Relaxed crystal structures

HgAu2SiSe3S (Cm), relaxed in r2SCAN+rVV10:
{"group": "Cm", "cell": {"a": 8.581, "b": 7.934, "c": 7.075, "beta": 126.72}, "sites": [["Au", "4b", 0, 0.1973, 0], ["Hg", "2a", 0.6725, 0, 0.4901], ["Si", "2a", 1.0887, 0, 0.4642], ["Se", "2a", 0.7554, 0, 0.1968], ["Se", "4b", 0.1584, 0.228, 0.7057], ["S", "2a", 0.2268, 0, 0.2934]]}

Ag2CdGeSe3S (Cm), relaxed in r2SCAN+rVV10:
{"group": "Cm", "cell": {"a": 8.128, "b": 8.231, "c": 7.202, "beta": 123.74}, "sites": [["Ag", "4b", 0, 0.2311, 0], ["Cd", "2a", 0.5107, 0, 0.4815], ["Ge", "2a", 1.0124, 0, 0.4855], ["Se", "2a", 0.6611, 0, 0.2345], ["Se", "4b", 0.1187, 0.2295, 0.7245], ["S", "2a", 0.1288, 0, 0.2672]]}

Ag2HgSiSe4 (I-4), relaxed in r2SCAN+rVV10:
{"group": "I-4", "cell": {"a": 6.003, "c": 11.302}, "sites": [["Ag", "2a", 0, 0, 0], ["Ag", "2c", 0, 0.5, 0.25], ["Hg", "2d", 0, 0.5, 0.75], ["Si", "2b", 0, 0, 0.5], ["Se", "8g", 0.2732, 0.28, 0.113]]}

Ag2CdSiSe4 (I-4), relaxed in r2SCAN+rVV10:
{"group": "I-4", "cell": {"a": 6.001, "c": 11.249}, "sites": [["Ag", "2a", 0, 0, 0], ["Ag", "2c", 0, 0.5, 0.25], ["Cd", "2d", 0, 0.5, 0.75], ["Si", "2b", 0, 0, 0.5], ["Se", "8g", 0.2757, 0.2786, 0.114]]}
